Relaxed structures: amorphous SiO2/HfO2 with an oxide layer of 50% Ag and 50% Nd

Each slab has the added oxide between SiO2 below and HfO2 above. Learned potentials melted, quenched and relaxed it. DFT then relaxed only its middle, for up to 12 steps.

A slab (Ag4Hf24Nd4O104Si24), relaxed in r2SCAN:
160
Lattice="10.5 0 0 0 10.5 0 0 0 29" pbc="T T F"
O 4.412 6.795 5.297
O 7.144 5.593 5.399
O 6.762 8.245 5.437
O 9.366 8.758 5.446
O 7.743 0.365 5.631
O 1.712 7.989 5.628
O 1.966 5.513 5.833
Si 6.051 6.814 5.812
O 9.973 4.476 5.88
Si 2.872 6.86 6.018
Si 7.913 9.271 6.026
O 7.751 3.126 6.176
Si 8.308 4.665 6.202
O 5.55 1.588 6.307
Si 0.274 8.526 6.265
Si 7.18 1.645 6.506
Si 0.908 4.649 6.739
O 0.64 10.018 6.756
O 3.124 0.401 6.858
O 1.903 3.441 7.262
Si 4.538 0.977 7.425
O 5.881 6.712 7.424
O 10.245 7.582 7.465
O 8.402 5.485 7.599
O 3.268 7.054 7.596
Si 1.796 0.036 7.728
O 7.734 9.245 7.675
O 4.245 4.676 7.8
O 7.498 1.3 8.084
O 0.429 5.288 8.172
Si 4.544 6.226 8.182
Si 9.655 6.299 8.25
Si 3.195 3.532 8.274
O 5.365 10.351 8.275
O 4.045 2.17 8.383
O 1.057 1.199 8.622
Si 6.973 10.341 8.633
O 2.264 9.379 8.773
O 2.436 3.3 9.727
O 9.347 6.758 9.742
O 4.574 6.322 9.778
Si 1.435 1.978 10.012
O 7.234 10.213 10.199
Si 2.761 9.656 10.342
O 7.022 5.81 10.363
O 2.354 0.771 10.679
O 5.337 3.852 10.667
O 4.314 9.781 10.709
Si 5.517 5.422 10.81
Si 8.301 6.558 10.965
Nd 4.488 1.813 11.133
O 0.425 2.389 11.158
O 1.938 8.725 11.353
O 7.841 8.008 11.502
Si 7.817 9.612 11.637
Ag 8.479 2.146 11.705
Ag 2.397 6.562 11.865
O 9.213 10.28 11.977
O 8.934 5.636 12.11
Ag 4.869 8.134 12.061
O 5.136 5.931 12.305
O 3.264 3.1 12.546
O 6.188 2.021 12.735
O 0.955 5.018 12.654
O 6.708 9.936 12.791
Nd 0.623 9.588 13.047
Hf 1.295 3.036 13.098
Si 10.16 5.869 13.189
O 10.478 7.42 13.265
O 9.651 2.801 13.533
Si 6.201 0.704 13.712
Nd 5.137 4.064 13.738
O 1.995 1.035 13.77
O 4.588 0.377 13.874
Si 8.907 3.703 14.642
O 7.305 4.09 14.649
O 9.62 5.203 14.598
Si 3.331 1.022 14.728
O 7.032 0.964 15.044
O 1.397 3.546 14.996
O 1.036 9.047 15.218
O 3.852 2.483 15.258
O 3.901 5.343 15.323
Ag 9.74 7.841 15.749
O 3.041 0.094 16.023
O 9.065 3.02 16.14
O 3.246 8.004 16.248
O 7.733 7.206 16.335
Si 2.149 9.264 16.341
Hf 2.673 3.794 16.398
Si 3.764 6.489 16.499
Hf 8.053 1.335 16.77
O 8.481 9.919 16.919
Nd 7.531 5.025 17.028
O 2.527 5.75 17.299
O 5.155 6.354 17.353
O 6.783 2.611 17.621
Hf 7.385 8.507 17.791
O 1.398 9.539 17.767
O 5.736 9.699 17.761
O 1.39 3.074 17.912
O 4.052 3.284 17.963
O 0.163 6.431 18.289
O 9.363 1.266 18.52
O 7.387 6.545 18.791
O 8.957 4.454 18.976
Hf 5.601 2.637 19.181
Hf 10.191 2.944 19.224
Hf 2.017 6.459 19.203
O 3.616 7.777 19.223
O 8.989 8.578 19.18
Hf 0.058 9.915 19.196
Hf 5.222 6.378 19.425
Hf 4.763 9.873 19.42
O 3.827 1.293 19.484
Hf 2.691 3.028 19.467
Hf 9.273 6.517 19.567
O 3.481 5.065 19.7
O 6.28 0.914 19.924
O 1.036 1.293 19.922
O 6.12 4.504 19.855
O 6.071 8.265 19.931
O 1.073 4.48 19.973
O 0.988 8.169 19.989
O 4.945 2.893 21.548
O 10.199 2.892 21.524
O 4.944 6.392 21.547
O 10.197 6.39 21.524
O 4.944 9.892 21.548
O 10.197 9.891 21.524
O 2.227 2.885 21.733
O 7.472 2.894 21.732
O 2.226 6.387 21.73
O 7.471 6.392 21.732
O 2.227 9.887 21.733
O 7.469 9.893 21.734
Hf 1.112 1.136 22.012
Hf 6.357 1.143 22.029
Hf 1.112 4.636 22.009
Hf 6.357 4.642 22.03
Hf 1.111 8.137 22.009
Hf 6.357 8.141 22.029
Hf 3.692 2.886 23.131
Hf 8.949 2.891 23.112
Hf 3.691 6.386 23.129
Hf 8.949 6.39 23.111
Hf 3.692 9.886 23.131
Hf 8.948 9.891 23.111
O 4.987 1.14 23.503
O 7.801 1.144 23.547
O 10.24 1.141 23.479
O 2.544 4.636 23.547
O 4.987 4.64 23.505
O 7.802 4.643 23.548
O 10.242 4.638 23.48
O 2.544 8.136 23.547
O 4.987 8.138 23.504
O 7.802 8.141 23.546
O 10.241 8.142 23.478
O 2.544 1.136 23.552

A slab (Ag4Hf24Nd4O104Si24), relaxed in r2SCAN:
160
Lattice="10.5 0 0 0 10.5 0 0 0 29" pbc="T T F"
O 4.008 6.889 5.301
O 0.987 2.714 5.439
O 1.86 5.415 5.427
O 1.375 8.033 5.485
O 0.278 0.039 5.631
O 5.607 4.732 5.671
O 6.736 7.254 5.686
O 9.162 8.438 5.839
Si 2.464 6.873 5.897
O 5.872 1.86 6.022
Si 5.41 6.345 5.995
Si 0.933 4.253 6.06
Si 0.179 8.973 6.138
O 9.908 4.815 6.166
Si 1.073 1.298 6.29
O 6.916 9.828 6.284
O 2.594 0.757 6.512
Si 6.163 3.413 6.488
O 7.766 3.491 6.507
Si 7.649 8.38 6.476
Si 6.219 0.589 7.019
Si 8.824 4.387 7.306
O 2.664 7.051 7.518
O 1.383 4.031 7.59
O 5.21 6.527 7.593
O 4.829 0.07 7.715
O 0.377 8.959 7.736
O 0.527 1.597 7.82
Si 3.307 0.58 7.967
O 5.564 3.476 7.989
O 8.032 5.595 7.986
O 7.292 1.156 8.131
O 7.77 8.082 8.087
Si 3.836 6.4 8.444
O 9.531 3.603 8.547
O 3.392 2.081 8.589
Si 0.557 3.048 8.569
O 3.46 4.846 8.567
Si 4.21 3.451 8.853
O 2.446 10.055 8.929
Si 7.769 6.792 9.079
Si 1.049 9.301 9.167
Si 7.543 1.235 9.718
O 3.968 7.23 9.803
O 6.435 6.675 10.006
O 0.198 10.34 10.04
O 9.01 1.645 10.149
O 0.931 2.576 10.072
O 1.228 8.014 10.149
O 8.883 6.815 10.279
O 7.072 10.292 10.257
O 6.719 2.408 10.483
O 4.401 3.303 10.46
Si 10.485 1.325 10.645
Si 5.198 7.286 10.886
Si 5.393 2.378 11.415
O 5.412 8.783 11.497
O 4.997 0.787 11.579
Si 6.259 10.168 11.668
Si 1.183 8.113 11.785
Si 9.059 6.89 11.902
Ag 3.492 4.767 12.1
O 0.186 1.247 12.215
O 4.758 6.515 12.197
O 10.05 8.189 12.177
Ag 6.886 4.666 12.399
O 9.845 5.553 12.421
O 2.011 9.289 12.446
O 1.654 6.692 12.498
O 1.54 3.947 12.723
O 5.373 3.029 12.845
O 7.736 7.075 12.803
O 7.278 10.347 12.864
Si 0.849 5.336 13.066
Nd 2.34 1.497 13.167
Nd 9.564 10.227 13.688
Nd 3.848 8.29 13.793
O 6.216 5.536 14.405
Si 7.005 6.905 14.364
O 6.138 8.253 14.598
Ag 4.418 4.392 14.666
O 0.74 5.472 14.718
O 3.54 10.444 14.672
O 0.983 0.826 14.782
O 2.817 2.825 15.148
O 10.332 8.598 15.222
O 8.254 6.779 15.418
O 3.476 7.104 15.6
O 8.487 0.008 15.666
Hf 10.102 6.764 15.934
Hf 2.492 0.822 16.204
Hf 1.57 4.036 16.296
Nd 6.355 9.924 16.314
Ag 5.035 2.962 16.859
O 4.521 0.834 17.046
Hf 9.738 9.728 17.005
O 1.319 2.347 17.247
O 10.344 4.992 17.192
O 2.788 4.981 17.348
Hf 4.083 6.598 17.347
O 5.507 4.987 17.447
O 1.271 10.196 17.373
O 5.663 7.993 17.532
O 10.415 7.799 17.642
O 8.058 9.07 18.005
O 9.555 0.964 18.152
O 6.797 1.062 18.249
O 2.888 7.683 18.489
O 8.055 3.533 18.911
O 2.918 1.164 18.988
Hf 1.01 1.254 18.988
O 7.979 6.11 19.046
Hf 4.862 1.042 19.122
Hf 9.644 4.876 19.095
Hf 6.359 4.73 19.159
Hf 6.765 8.043 19.153
Hf 1.176 8.078 19.18
Hf 8.236 1.636 19.367
O 0.026 2.952 19.717
O 5.502 6.456 19.742
O 5.526 2.892 19.753
O 0.368 6.333 19.777
O 5.633 9.759 19.752
O 0.476 9.889 19.784
O 4.036 1.151 21.384
O 9.287 1.154 21.373
O 4.036 4.65 21.384
O 9.29 4.656 21.37
O 4.033 8.158 21.385
O 9.287 8.165 21.37
O 1.318 1.155 21.576
O 6.564 1.152 21.578
O 1.319 4.653 21.572
O 6.564 4.655 21.57
O 1.316 8.157 21.577
O 6.562 8.155 21.571
Hf 0.204 2.903 21.855
Hf 5.451 2.903 21.864
Hf 0.206 6.404 21.853
Hf 5.45 6.404 21.865
Hf 0.202 9.907 21.858
Hf 5.448 9.904 21.867
Hf 2.788 1.152 22.97
Hf 8.042 1.153 22.96
Hf 2.787 4.65 22.968
Hf 8.041 4.655 22.955
Hf 2.786 8.154 22.971
Hf 8.039 8.156 22.956
O 4.085 2.9 23.34
O 9.335 2.906 23.326
O 4.085 6.403 23.34
O 9.337 6.407 23.323
O 4.084 9.903 23.346
O 9.336 9.907 23.333
O 1.64 2.904 23.391
O 6.895 2.908 23.386
O 1.643 6.402 23.386
O 6.896 6.406 23.384
O 1.64 9.905 23.391
O 6.894 9.902 23.389

A slab (Ag4Hf24Nd4O104Si24), relaxed in r2SCAN:
160
Lattice="10.5 0 0 0 10.5 0 0 0 29" pbc="T T F"
O 7.545 0.778 5.22
O 10.329 0.141 5.336
O 1.851 8.677 5.448
O 4.796 1.503 5.564
O 2.276 0.732 5.714
O 6.737 3.185 5.732
O 2.401 5.958 5.666
Si 8.825 0.057 5.949
O 4.416 7.71 5.949
O 8.548 8.969 5.944
Si 6.364 1.635 5.977
Si 1.202 10.078 6.042
O 6.147 5.694 6.144
Si 2.773 7.508 6.102
O 2.776 3.269 6.224
Si 3.366 1.736 6.331
Si 2.027 4.667 6.634
O 0.393 4.509 6.68
Si 6.69 4.343 6.845
O 9.346 6.672 6.885
Si 5.548 6.995 6.906
Si 8.456 7.984 7.21
O 8.212 4.478 7.388
O 6.854 7.806 7.418
O 8.913 0.657 7.481
Si 9.656 5.201 7.496
O 6.475 1.238 7.56
O 0.888 9.844 7.632
O 2.497 7.604 7.701
O 3.584 1.217 7.847
O 5.593 3.934 7.987
O 2.55 5.073 8.122
O 4.798 6.534 8.266
Si 7.773 1.135 8.543
O 9.142 8.653 8.514
Ag 3.56 9.747 8.473
Si 3.217 6.475 8.612
Si 0.05 9.358 8.934
O 10.115 5.268 9.043
O 7.561 2.522 9.342
Si 6.186 3.448 9.447
O 0.506 7.91 9.645
O 7.626 10.49 9.678
O 0.292 0.042 9.996
Si 10.242 6.542 10.147
O 4.919 2.854 10.241
O 2.969 6.382 10.208
O 6.86 4.68 10.277
O 2.751 1.119 10.666
O 5.263 0.37 10.814
O 8.754 6.397 10.809
Si 6.665 10.07 10.899
O 9.48 3.829 10.964
Si 4.253 1.622 11.098
Si 8.214 4.875 11.149
O 6.356 8.464 11.087
Si 1.307 0.566 11.202
O 1.722 4.099 11.409
Si 2.184 5.691 11.485
O 0.679 6.357 11.501
O 0.48 1.823 11.868
Si 0.281 3.435 11.875
O 1.485 9.877 12.242
O 7.415 10.128 12.386
O 4.251 2.143 12.622
O 7.765 4.587 12.69
Si 6.701 8.606 12.721
O 2.949 6.058 12.828
O 7.73 7.497 13.32
O 10.301 3.9 13.36
Nd 1.416 8.171 13.615
O 5.419 8.767 13.619
Nd 4.359 4.148 13.742
Ag 9.424 0.671 13.763
Si 8.778 4.145 13.926
Ag 4.043 0.913 14.51
O 8.268 2.857 14.68
O 8.81 5.507 14.808
Si 7.791 6.796 14.818
O 2.544 3.881 14.866
O 0.263 9.452 15.14
O 2.864 8.773 15.162
O 6.316 6.428 15.372
O 5.595 3.405 15.503
O 8.217 0.464 15.724
O 8.552 7.811 15.78
Nd 5.077 8.519 15.822
O 2.289 1.141 16.125
O 5.536 0.541 16.228
Hf 7.015 2.12 16.177
Hf 2.049 3.067 16.512
Hf 9.119 9.525 16.633
Hf 1.787 9.758 16.572
O 0.452 3.962 17.347
Nd 5.5 5.1 17.344
O 4.168 6.928 17.298
O 0.035 0.334 17.446
Ag 9.339 5.662 17.357
O 7.53 3.829 17.468
O 0.519 8.414 17.536
O 3.566 3.753 17.583
O 7.218 9.166 17.722
O 3.752 9.424 17.76
Hf 5.473 0.153 18.246
O 6.968 1.509 18.236
O 1.614 2.069 19.051
O 9.114 7.105 19.096
Hf 4.015 7.827 19.085
O 4.322 1.324 19.209
O 5.907 6.831 19.189
Hf 0.275 3.669 19.313
Hf 0.192 0.585 19.368
O 9.364 2.084 19.44
Hf 7.523 3.104 19.355
Hf 7.413 8.096 19.427
Hf 3.585 3.061 19.47
O 2.24 7.054 19.457
Hf 0.494 7.918 19.453
O 5.542 3.947 19.658
O 8.98 4.486 19.908
O 5.586 9.367 19.853
O 9.229 9.637 19.864
O 1.627 9.694 19.851
O 2.028 4.401 19.973
O 0.285 3.107 21.542
O 3.787 3.106 21.54
O 7.289 3.108 21.538
O 0.279 8.358 21.535
O 3.788 8.356 21.535
O 7.298 8.358 21.535
O 0.286 0.385 21.729
O 3.787 0.382 21.731
O 7.289 0.385 21.726
O 0.284 5.633 21.731
O 3.785 5.631 21.732
O 7.286 5.634 21.727
Hf 2.033 4.517 22.025
Hf 5.536 4.518 22.022
Hf 9.034 4.516 22.023
Hf 2.034 9.771 22.018
Hf 5.539 9.769 22.017
Hf 9.037 9.766 22.02
Hf 0.286 1.851 23.125
Hf 3.787 1.853 23.122
Hf 7.289 1.852 23.12
Hf 0.283 7.105 23.119
Hf 3.786 7.104 23.119
Hf 7.288 7.104 23.118
O 2.036 0.705 23.546
O 5.538 0.704 23.545
O 9.036 0.701 23.547
O 2.036 3.147 23.498
O 5.538 3.146 23.493
O 9.032 3.144 23.496
O 2.034 5.957 23.547
O 5.536 5.956 23.545
O 9.033 5.952 23.547
O 2.032 8.397 23.486
O 5.539 8.396 23.487
O 9.037 8.396 23.498

A slab (Ag4Hf24Nd4O104Si24), relaxed in r2SCAN:
160
Lattice="10.5 0 0 0 10.5 0 0 0 29" pbc="T T F"
O 3.939 5.173 5.325
O 6.318 6.711 5.302
O 8.316 8.392 5.48
O 9.181 1.003 5.622
O 1.421 1.264 5.556
O 1.202 4.577 5.62
O 3.978 0.631 5.757
O 8.992 4.563 5.818
O 10.44 6.802 5.828
O 5.67 9.144 5.788
O 0.269 9.429 5.756
O 6.534 1.057 5.981
Si 5.37 5.598 5.994
Si 0.126 0.5 6.139
O 6.305 4.277 6.15
Si 6.825 8.054 6.063
Si 2.709 4.539 6.213
Si 9.786 8.22 6.187
Si 10.389 5.257 6.301
Si 5.329 0.082 6.431
Si 2.78 1.459 6.425
O 3.137 3.019 6.51
Si 7.97 1.132 6.703
Si 7.769 4.099 6.808
O 8.038 2.604 7.339
O 4.993 6.322 7.394
O 2.613 5.385 7.597
O 7.034 8.044 7.692
O 0.086 0.824 7.752
O 9.595 8.329 7.802
O 8.042 10.459 7.815
O 2.591 0.856 7.926
O 10.423 5.112 7.935
O 5.168 0.045 8.054
O 7.86 4.992 8.158
Si 3.793 6.082 8.437
Si 8.206 8.943 8.381
Si 1.27 0.757 8.853
Si 9.235 4.966 9.027
O 3.235 7.427 9.184
Ag 6.074 3.946 9.521
O 4.264 5.098 9.627
Si 5.013 0.04 9.695
O 0.987 9.923 9.67
O 1.437 2.009 9.858
O 9.524 3.657 9.935
O 8.208 8.961 9.97
O 9.003 6.18 10.076
O 3.691 0.789 10.252
O 4.848 9.06 10.335
O 6.319 0.771 10.35
Si 3.66 7.98 10.659
Si 2.629 1.787 10.961
Si 1.117 9.689 11.244
O 6.68 5.361 11.324
O 2.272 8.605 11.396
O 8.233 2.162 11.506
Si 9.364 3.321 11.543
Si 8.147 5.926 11.481
Si 8.599 8.877 11.519
O 3.228 2.979 11.705
Si 7.097 1.044 11.775
O 4.018 6.99 11.841
O 10.222 9.067 11.778
O 1.629 0.629 11.955
Nd 4.496 4.822 12.226
O 9.04 4.768 12.246
O 8.248 7.433 12.168
O 0.161 2.741 12.289
O 7.789 10.091 12.252
O 6.116 1.642 12.884
Si 0.699 1.538 13.257
Nd 1.621 7.052 13.413
O 2.644 5.081 13.608
O 10.087 0.539 13.716
Ag 4.846 8.048 14.039
O 1.826 1.929 14.257
O 2.76 8.683 14.352
O 5.002 5.711 14.514
O 10.238 7.674 14.701
Hf 5.973 2.063 14.822
Nd 8.829 9.56 14.89
O 4.204 3.104 15.019
O 4.535 0.459 15.297
O 7.098 3.576 15.307
O 6.735 8.298 15.332
Hf 3.392 4.963 15.494
O 7.194 0.574 15.622
O 10.176 4.862 15.738
O 2.034 6.502 15.728
Hf 2.903 1.639 15.963
Nd 6.751 5.636 16.087
Hf 2.553 8.696 16.337
Hf 5.837 9.764 16.285
O 1.912 0.022 16.531
Hf 10.447 6.797 16.457
O 1.912 3.535 16.572
Si 0.334 3.899 16.873
O 9.271 9.033 17.03
O 4.606 5.412 17.236
O 4.278 8.762 17.348
O 9.977 2.599 17.377
O 8.629 6.592 17.374
O 4.224 1.833 17.538
O 1.227 7.88 17.608
O 0.213 5.055 18.123
O 6.584 9.688 18.207
O 7.037 4.812 18.458
O 7.008 1.908 18.551
Hf 8.334 8.693 18.69
Hf 8.875 1.851 18.894
Hf 8.846 5.426 19.061
Hf 5.265 5.475 19.113
Hf 5.152 1.884 19.205
O 6.552 7.338 19.18
Hf 5.064 8.734 19.269
Ag 1.875 5.945 19.429
Ag 1.033 8.833 19.476
O 9.066 10.457 19.607
O 4.433 3.705 19.742
O 3.988 7.048 19.738
O 4.341 0.085 19.788
O 9.141 3.563 19.821
O 9.257 7.216 19.816
O 0.174 1.858 21.422
O 5.424 1.858 21.424
O 0.174 5.367 21.42
O 5.425 5.363 21.424
O 0.176 8.865 21.421
O 5.425 8.864 21.424
O 2.897 1.868 21.617
O 8.146 1.869 21.617
O 2.897 5.367 21.618
O 8.146 5.367 21.616
O 2.897 8.867 21.617
O 8.148 8.866 21.617
Hf 4.013 0.117 21.907
Hf 9.263 0.117 21.905
Hf 4.011 3.618 21.91
Hf 9.26 3.619 21.907
Hf 4.012 7.118 21.907
Hf 9.262 7.117 21.905
Hf 1.426 1.864 23.006
Hf 6.677 1.865 23.008
Hf 1.426 5.366 23.006
Hf 6.677 5.366 23.008
Hf 1.426 8.866 23.006
Hf 6.678 8.865 23.007
O 0.133 0.117 23.378
O 2.574 0.116 23.43
O 5.384 0.118 23.38
O 7.825 0.116 23.43
O 0.134 3.618 23.376
O 2.574 3.616 23.434
O 5.384 3.616 23.381
O 7.825 3.618 23.434
O 0.133 7.119 23.378
O 2.574 7.116 23.431
O 5.384 7.12 23.38
O 7.826 7.115 23.432

A slab (Ag4Hf24Nd4O104Si24), relaxed in r2SCAN:
160
Lattice="10.5 0 0 0 10.5 0 0 0 29" pbc="T T F"
O 1.486 5.811 5.114
O 1.448 0.438 5.407
O 2.027 2.975 5.37
O 0.643 8.482 5.47
O 9.312 0.175 5.788
O 3.98 1.221 5.785
Si 1.259 4.335 5.827
O 10.128 4.132 5.867
O 6.756 0.891 5.951
Si 1.515 7.2 6.023
O 5.111 9.277 6.031
Si 0.287 9.986 6.03
Si 2.407 1.551 6.103
O 3.102 7.544 6.237
Si 5.26 0.381 6.356
Si 8.188 0.898 6.763
Si 4.492 8.036 6.915
O 7.865 5.227 7.043
O 8.543 2.497 7.089
Si 9.067 4.085 7.122
O 5.612 6.841 7.11
O 1.867 4.511 7.33
O 0.76 6.857 7.429
O 2.063 1.444 7.734
O 0.387 9.993 7.653
Si 6.961 6.324 7.909
O 5.217 0.581 7.956
O 8.077 10.421 8.108
Si 0.943 5.465 8.25
O 7.754 7.709 8.342
O 10.018 4.666 8.373
O 4.125 8.691 8.371
Si 0.948 0.635 8.654
Ag 3.478 2.992 8.732
Si 7.723 9.183 9.024
O 10.281 1.575 9.102
Si 4.861 9.972 9.065
O 6.824 5.74 9.466
O 6.255 9.388 9.652
O 1.292 5.54 9.838
O 1.758 10.4 9.821
O 8.796 9.262 10.215
O 4.217 0.127 10.364
Ag 6.345 2.933 10.432
O 8.144 1.937 10.518
O 4.427 3.812 10.459
O 9.248 6.706 10.489
Si 9.711 1.948 10.617
O 0.033 3.352 10.768
Si 7.736 6.087 10.793
Si 2.719 0.392 11.05
O 2.623 2.005 11.123
Si 0.83 4.666 11.21
Si 8.962 8.107 11.312
O 10.394 0.805 11.602
Si 3.437 3.343 11.663
O 7.813 4.808 11.74
O 7.433 7.481 11.742
O 2.252 4.431 11.913
Ag 5.949 0.701 12.039
O 10.333 5.212 12.425
O 2.67 10.102 12.396
O 9.877 8.737 12.466
Si 8.952 4.45 12.893
Si 9.977 10.367 12.862
O 9.065 2.849 12.983
O 4.185 3.036 13.012
O 8.422 0.284 13.178
O 6.605 2.056 13.732
Ag 6.517 8.053 13.765
Si 8.171 1.771 13.866
O 0.386 0.064 14.176
O 8.425 4.956 14.32
O 5.728 5.2 14.525
Nd 2.823 10.121 14.661
Hf 4.984 2.943 14.829
O 4.187 1.287 15.307
O 8.83 1.732 15.312
Si 7.094 4.89 15.319
O 2.475 7.907 15.265
O 5.645 8.497 15.623
O 3.588 4.196 15.77
Nd 4.224 6.713 15.996
O 6.75 3.462 16.1
O 9.139 9.293 16.146
Hf 10.058 0.459 16.206
O 7.441 6.08 16.338
Nd 0.435 7.52 16.328
O 1.414 10.093 16.611
O 1.53 5.52 16.676
Si 2.336 4.146 16.794
O 1.487 2.739 16.879
Nd 7.059 9.124 17.37
O 9.101 1.08 17.939
O 6.376 0.826 18.022
O 3.673 7.959 17.993
O 8.879 7.417 18.099
O 3.583 0.659 18.247
O 8.773 4.13 18.194
O 3.115 3.958 18.292
Hf 7.58 5.843 18.306
Hf 2.38 9.445 18.348
Hf 7.291 2.568 18.377
O 6.086 7.143 18.464
O 0.868 8.161 18.501
O 6.123 4.404 18.582
Hf 2.144 2.067 18.695
O 1.135 0.313 19.239
Hf 5.021 0.612 19.698
O 5.961 9.378 19.734
Hf 9.801 0.785 19.802
O 0.58 2.645 19.787
Hf 4.548 4.067 19.777
Hf 9.945 4.26 19.839
O 0.55 5.826 19.791
Hf 9.958 7.531 19.767
Hf 4.686 7.766 19.754
O 5.914 2.412 19.927
O 8.521 2.404 20.211
O 3.365 9.365 20.235
O 9.047 9.437 20.203
O 3.401 2.375 20.287
O 3.892 5.913 20.253
O 8.487 5.92 20.26
O 4.608 0.663 21.923
O 9.854 0.672 21.911
O 4.612 4.165 21.92
O 9.856 4.17 21.914
O 4.612 7.658 21.926
O 9.859 7.667 21.915
O 2.081 0.658 22.107
O 7.327 0.673 22.115
O 2.081 4.158 22.109
O 7.329 4.175 22.119
O 2.085 7.657 22.114
O 7.33 7.67 22.118
Hf 3.197 2.41 22.4
Hf 8.443 2.422 22.399
Hf 3.199 5.906 22.404
Hf 8.445 5.921 22.404
Hf 3.197 9.409 22.405
Hf 8.442 9.422 22.398
Hf 0.607 0.66 23.495
Hf 5.859 0.668 23.508
Hf 0.609 4.158 23.498
Hf 5.858 4.168 23.51
Hf 0.61 7.659 23.499
Hf 5.86 7.665 23.513
O 1.757 2.407 23.922
O 4.564 2.417 23.877
O 7.007 2.419 23.93
O 9.815 2.418 23.871
O 1.754 5.905 23.922
O 4.561 5.91 23.886
O 7.007 5.922 23.936
O 9.813 5.916 23.877
O 1.752 9.408 23.922
O 4.561 9.415 23.884
O 7.004 9.419 23.927
O 9.812 9.422 23.869

A slab (Ag4Hf24Nd4O104Si24), relaxed in r2SCAN:
160
Lattice="10.5 0 0 0 10.5 0 0 0 29" pbc="T T F"
O 3.78 10.468 5.194
O 1.109 0.936 5.273
O 9.047 0.356 5.483
O 6.567 9.819 5.453
O 8.426 7.992 5.611
Si 2.573 0.771 5.954
Si 8.095 9.594 5.985
Si 10.237 1.318 6.108
O 10.096 2.97 6.118
O 6.473 6.124 6.11
Si 5.128 10.182 6.118
O 3.135 2.263 6.292
O 8.878 5.301 6.357
Si 7.968 6.648 6.467
O 5.051 3.951 6.637
O 5.435 1.147 6.8
O 4.681 8.892 7.003
Si 4.541 2.48 7.088
Si 9.962 4.317 7.08
Si 5.628 5.337 7.26
O 0.673 5.413 7.36
O 2.347 10.496 7.389
O 8.275 9.634 7.598
O 10.433 0.871 7.662
O 2.32 7.533 7.778
O 4.578 6.407 7.868
O 7.896 7.128 8.036
Si 3.906 7.888 8.017
O 10.276 7.886 8.241
Si 0.96 6.769 8.254
Si 1.273 0.52 8.493
O 9.624 3.639 8.527
O 6.603 4.826 8.459
Si 8.754 8.41 8.55
O 4.354 2.448 8.695
O 1.937 1.694 9.378
O 3.962 8.565 9.501
Si 3.186 2.661 9.796
O 2.703 4.191 9.774
O 1.133 6.295 9.823
Ag 0.841 9.328 10.045
Si 9.304 3.392 10.075
Si 6.763 4.952 10.075
O 8.588 8.767 10.085
O 8.483 1.986 10.308
O 8.282 4.611 10.486
O 5.769 3.876 10.738
Si 2.211 5.407 10.739
O 6.433 6.406 10.723
O 0.154 3.385 10.873
O 3.49 6.427 10.883
Si 3.707 8.01 11.02
O 3.817 2.262 11.247
O 6.324 1.454 11.719
O 2.382 8.708 11.699
Si 8.729 8.958 11.703
Si 7.96 1.505 11.783
Si 5.306 2.72 11.771
O 5.033 8.293 11.905
O 10.281 8.571 12.047
Si 6.238 7.204 12.135
O 8.467 10.488 12.065
O 1.91 4.973 12.256
O 7.642 8.009 12.425
O 8.499 2.505 12.922
Si 1.204 8.962 12.902
Nd 0.362 3.386 13.072
O 5.364 3.36 13.246
O 1.179 10.489 13.343
O 5.835 6.278 13.38
O 9.511 5.138 13.479
Ag 3.352 5.086 13.966
Nd 7.614 4.385 14.145
O 1.312 7.998 14.164
Ag 4.289 2.461 14.734
Ag 4.478 10.122 15.034
O 1.189 4.494 15.198
Nd 10.31 6.529 15.201
O 0.27 2.059 15.263
O 7.554 6.281 15.368
Hf 5.633 6.565 15.547
Nd 0.981 10.329 15.717
O 4.626 4.854 15.823
O 4.519 8.179 15.844
O 3.401 1.159 15.982
Si 0.267 3.464 16.032
O 9.281 4.245 16.068
O 9.926 8.593 16.214
O 0.486 3.421 17.64
O 5.509 6.534 17.648
O 2.584 9.837 17.57
O 0.134 6.364 17.724
O 2.948 6.475 17.746
O 0.023 0.275 17.817
O 5.506 2.851 17.777
O 2.986 3.061 17.819
O 5.239 10.036 17.821
O 8.2 6.462 17.914
Hf 4.035 1.289 18.012
Hf 4.096 4.736 17.998
Hf 9.211 8.223 18.02
Hf 3.979 8.274 17.994
O 8.237 10.169 18.03
O 8.569 2.537 18.116
Hf 9.269 4.698 18.158
Si 9.12 1.029 18.645
Hf 1.47 6.503 19.245
Hf 1.524 3.071 19.337
Hf 6.678 6.465 19.332
Hf 6.593 9.955 19.349
Hf 1.36 10.055 19.271
Hf 6.758 2.822 19.35
O 2.52 1.224 19.46
O 7.719 4.626 19.48
O 2.568 4.787 19.544
O 7.688 8.238 19.532
O 2.495 8.283 19.492
O 10.476 8.362 19.605
O 5.223 4.798 19.693
O 5.177 8.192 19.709
O 7.812 1.099 19.835
O 5.246 1.245 19.78
O 10.362 1.34 19.816
O 0.008 4.708 19.784
O 1.106 2.998 21.424
O 6.359 2.998 21.429
O 1.109 6.494 21.422
O 6.358 6.5 21.43
O 1.108 9.995 21.424
O 6.361 9.995 21.428
O 3.833 3.001 21.626
O 9.079 2.999 21.617
O 3.832 6.502 21.624
O 9.081 6.502 21.617
O 3.831 10.002 21.626
O 9.083 9.999 21.618
Hf 4.947 1.251 21.917
Hf 10.196 1.251 21.905
Hf 10.196 4.75 21.904
Hf 4.947 4.752 21.914
Hf 10.197 8.25 21.904
Hf 4.945 8.253 21.916
Hf 2.36 2.999 23.01
Hf 7.613 2.998 23.012
Hf 2.359 6.498 23.01
Hf 7.614 6.5 23.011
Hf 2.358 9.999 23.011
Hf 7.615 9.996 23.012
O 1.067 1.249 23.379
O 6.321 1.249 23.386
O 8.762 1.249 23.433
O 3.507 1.251 23.441
O 8.76 4.75 23.43
O 1.066 4.75 23.378
O 3.508 4.75 23.438
O 6.32 4.752 23.387
O 1.066 8.25 23.379
O 8.762 8.248 23.434
O 3.505 8.25 23.439
O 6.319 8.255 23.386
